Relaxed structures: Pm-3m Ti3AlN(100) on Pm-3m ScF3(100)

2 cells of Ti3AlN(100) on 2 of ScF3(100), with [01-1] along [011]; the film is strained by −1.9% and −1.9% in the plane and +2.3% along its normal. The learned potential PET-MAD placed the film on the substrate, for up to three pairs of terminations. DFT then relaxed up to 6 Å on each side of the interface, with the rest of the substrate held and the rest of the film rigid, and the same atoms of each slab alone.

The interface (6 Al, 30 F, 6 N, 10 Sc and 18 Ti atoms), relaxed in r2SCAN+rVV10:
70
Lattice="4.0316 4.0316 0 -4.0316 4.0316 0 0 0 44.8" pbc="T T F"
F 0.011 0.033 6.53
F 1.966 4.043 8.442
Sc 4.031 4.031 8.359
F -0.019 5.997 8.435
F 0.006 2.064 8.461
F -1.969 4.018 8.462
Sc -0.001 4.03 8.66
F 0.004 4.041 10.583
F 4.026 4.034 10.554
Sc 0 0 12.575
F 0 2.016 12.575
F -2.016 4.032 12.575
Sc 0 4.032 12.575
F 2.016 4.032 12.575
F 0 6.047 12.575
F 0 0 14.591
F 0 4.032 14.591
Sc 0 0 16.607
F 0 2.016 16.607
F -2.016 4.032 16.607
Sc 0 4.032 16.607
F 2.016 4.032 16.607
F 0 6.047 16.607
F 0 0 18.623
F 0 4.032 18.623
Sc 0 0 20.639
F 0 2.016 20.639
F -2.016 4.032 20.639
Sc 0 4.032 20.639
F 2.016 4.032 20.639
F 0 6.047 20.639
F -0.006 3.859 22.623
F -0.001 0.108 22.67
F -0.011 5.989 24.534
F -2.003 3.954 24.609
Sc -0.007 3.969 24.576
F 1.99 3.965 24.601
Sc -0.007 7.996 24.789
F -0.009 1.982 25.149
F -0.008 4.365 26.577
Ti -0.013 1.364 27.734
N -2.055 5.938 27.726
N 2.027 5.94 27.727
Ti -0.014 6.384 27.748
Ti -1.72 3.898 27.888
Ti 1.697 3.899 27.903
Ti -2.018 5.898 29.933
Ti 1.991 5.915 29.933
Al -0.02 7.929 29.947
Al -0.015 3.895 30.003
Ti -0.016 1.671 32.04
Ti -1.825 3.901 32.042
Ti 1.795 3.901 32.038
N -2.034 5.917 32.073
N 2.002 5.917 32.073
Ti -0.016 6.131 32.051
Al -0.016 3.907 34.154
Ti -2.029 5.922 34.181
Ti 2.003 5.922 34.181
Al -0.016 7.939 34.154
Ti -0.021 1.889 36.266
Ti -2.03 3.908 36.265
Ti 2.001 3.908 36.265
N -2.035 5.924 36.266
Ti -0.021 5.92 36.266
N 1.996 5.924 36.266
Al -0.015 3.908 38.272
Ti -2.032 5.922 38.314
Ti 2 5.922 38.314
Al -0.015 7.939 38.272

The strained slab of Pm-3m Ti3AlN(100) alone (6 Al, 6 N and 18 Ti atoms), relaxed in r2SCAN+rVV10:
30
Lattice="4.0316 4.0316 0 -4.0316 4.0316 0 0 0 24" pbc="T T F"
N -2.034 5.931 6.671
N 1.998 5.931 6.671
Ti -0.018 1.899 6.985
Ti -2.034 3.915 6.985
Ti 1.998 3.915 6.985
Ti -0.018 5.931 6.985
Al -0.018 3.915 8.913
Ti -2.034 5.93 8.935
Ti 1.998 5.93 8.935
Al -0.018 7.946 8.913
Ti -0.018 1.898 11.028
Ti -2.033 3.915 11.028
Ti 1.999 3.915 11.028
N -2.034 5.931 11.045
Ti -0.018 5.93 11.028
N 1.997 5.931 11.045
Al -0.019 3.914 13.125
Al -0.019 7.946 13.125
Ti -2.031 5.929 13.152
Ti 2 5.929 13.152
Ti -0.023 1.896 15.237
Ti -2.033 3.915 15.236
Ti 1.999 3.915 15.236
N -2.038 5.931 15.236
Ti -0.023 5.927 15.237
N 1.993 5.931 15.236
Al -0.018 3.915 17.243
Al -0.018 7.947 17.243
Ti -2.034 5.929 17.285
Ti 1.997 5.929 17.285

The interface (6 Al, 30 F, 6 N, 10 Sc and 18 Ti atoms), relaxed in r2SCAN+rVV10:
70
Lattice="4.0316 4.0316 0 -4.0316 4.0316 0 0 0 44.8" pbc="T T F"
F 0.011 0.033 6.618
Sc 4.031 4.031 8.447
F 0.006 2.064 8.55
F 1.966 4.043 8.53
F -0.019 5.997 8.524
F -1.969 4.018 8.55
Sc -0.001 4.03 8.748
F 4.026 4.034 10.643
F 0.004 4.041 10.671
Sc 0 0 12.664
F 0 2.016 12.664
F -2.016 4.032 12.664
Sc 0 4.032 12.664
F 2.016 4.032 12.664
F 0 6.047 12.664
F 0 0 14.679
F 0 4.032 14.679
Sc 0 0 16.695
F 0 2.016 16.695
F -2.016 4.032 16.695
Sc 0 4.032 16.695
F 2.016 4.032 16.695
F 0 6.047 16.695
F 0 0 18.711
F 0 4.032 18.711
Sc 0 0 20.727
F 0 2.016 20.727
F -2.016 4.032 20.727
Sc 0 4.032 20.727
F 2.016 4.032 20.727
F 0 6.047 20.727
F -0.05 4.358 22.732
F -0.04 7.76 22.73
F -0.725 2.043 23.736
F 1.882 3.884 24.504
F -2.176 4.166 24.532
Sc -0.178 0.309 24.613
Sc -0.166 3.826 24.641
F 0.061 5.914 25.366
F 0.579 2.045 25.649
Ti 0.297 6.01 27.438
Ti 0.251 1.972 27.603
Al -1.671 3.957 27.667
Al 2.392 4.028 27.655
Ti -1.64 6.016 29.611
N 0.377 6.011 29.572
Ti -1.653 1.972 29.693
N 0.386 1.981 29.662
Ti -3.681 3.99 29.674
Ti 0.343 4 29.654
Al -1.645 3.997 31.74
Al 2.387 3.995 31.74
Ti 0.352 6.007 31.722
Ti 0.374 1.984 31.751
N 0.374 1.982 33.843
N 0.374 6.014 33.843
Ti -1.643 1.98 33.856
Ti -3.656 3.998 33.857
Ti 0.376 3.998 33.857
Ti -1.643 6.012 33.856
Ti 0.375 1.985 35.946
Ti 0.375 6.016 35.946
Al -1.64 4 35.951
Al 2.392 4 35.951
Ti -1.642 1.985 37.856
Ti -3.658 3.998 37.851
Ti 0.374 3.998 37.851
Ti -1.642 6.017 37.856
N 0.376 1.983 38.196
N 0.376 6.014 38.196

The strained slab of Pm-3m Ti3AlN(100) alone (6 Al, 6 N and 18 Ti atoms), relaxed in r2SCAN+rVV10:
30
Lattice="4.0316 4.0316 0 -4.0316 4.0316 0 0 0 24" pbc="T T F"
Ti 0.283 1.992 6.683
Al -1.733 4.008 6.696
Al 2.299 4.008 6.696
Ti 0.283 6.024 6.683
N 0.283 1.992 8.725
N 0.283 6.024 8.725
Ti -1.733 1.992 8.758
Ti -3.748 4.008 8.758
Ti 0.283 4.008 8.758
Ti -1.733 6.024 8.758
Ti 0.283 1.992 10.83
Al -1.733 4.008 10.828
Al 2.299 4.008 10.828
Ti 0.283 6.023 10.83
Ti -1.734 1.991 12.946
N 0.282 1.994 12.933
Ti -3.747 4.009 12.947
Ti 0.284 4.009 12.947
Ti -1.735 6.023 12.946
N 0.282 6.025 12.933
Ti 0.284 1.996 15.035
Al -1.731 4.011 15.04
Al 2.301 4.011 15.04
Ti 0.284 6.027 15.035
Ti -1.733 1.996 16.946
Ti -3.749 4.009 16.941
Ti 0.283 4.009 16.941
Ti -1.733 6.028 16.946
N 0.285 1.994 17.286
N 0.285 6.025 17.286
